Relaxed crystal structures

BaLaCu2O6 (Fm-3m), relaxed in r2SCAN:
{"group": "Fm-3m", "cell": {"a": 7.768}, "sites": [["Ba", "4a", 0, 0, 0], ["La", "4b", 0.5, 0.5, 0.5], ["Cu", "8c", 0.25, 0.25, 0.25], ["O", "24d", 0, 0.25, 0.25]]}

CuZnS2 (R3m), relaxed in r2SCAN:
{"group": "R3m", "cell": {"a": 3.719, "c": 18.411}, "sites": [["Cu", "3a", 0, 0, 0], ["Zn", "3a", 0, 0, 0.4973], ["S", "3a", 0, 0, 0.3711], ["S", "3a", 0, 0, 0.8754]]}

CuMgS2 (R3m), relaxed in r2SCAN:
{"group": "R3m", "cell": {"a": 3.818, "c": 18.964}, "sites": [["Cu", "3a", 0, 0, 0], ["Mg", "3a", 0, 0, 0.4976], ["S", "3a", 0, 0, 0.3673], ["S", "3a", 0, 0, 0.8787]]}

CuZnS2 (P3m1), relaxed in r2SCAN:
{"group": "P3m1", "cell": {"a": 3.699, "c": 6.215}, "sites": [["Cu", "1b", "1/3", "2/3", 0], ["S", "1c", "2/3", "1/3", 0.1191], ["Zn", "1c", "2/3", "1/3", 0.4934], ["S", "1b", "1/3", "2/3", 0.6312]]}

Cu4AlS5 (I-4), relaxed in r2SCAN:
{"group": "I-4", "cell": {"a": 8.249, "c": 5.219}, "sites": [["Al", "2a", 0, 0, 0], ["Cu", "8g", 0.1976, 0.4, 0.0078], ["S", "2c", 0, 0.5, 0.25], ["S", "8g", 0.2016, 0.9008, 0.2497]]}

Cu4SiS5 (I-4), relaxed in r2SCAN:
{"group": "I-4", "cell": {"a": 8.148, "c": 5.243}, "sites": [["Si", "2a", 0, 0, 0], ["Cu", "8g", 0.1993, 0.3993, 0.0091], ["S", "2c", 0, 0.5, 0.25], ["S", "8g", 0.1945, 0.9062, 0.2368]]}

CuZnS2 (R3m), relaxed in r2SCAN:
{"group": "R3m", "cell": {"a": 3.788, "c": 52.846}, "sites": [["Cu", "3a", 0, 0, 0.6667], ["Cu", "3a", 0, 0, 0.4371], ["Cu", "3a", 0, 0, 0.1699], ["Zn", "3a", 0, 0, 0.0466], ["Zn", "3a", 0, 0, 0.5605], ["Zn", "3a", 0, 0, 0.9536], ["S", "3a", 0, 0, -0.0003], ["S", "3a", 0, 0, 0.3936], ["S", "3a", 0, 0, 0.7836], ["S", "3a", 0, 0, 0.8233], ["S", "3a", 0, 0, 0.2132], ["S", "3a", 0, 0, 0.6058]]}
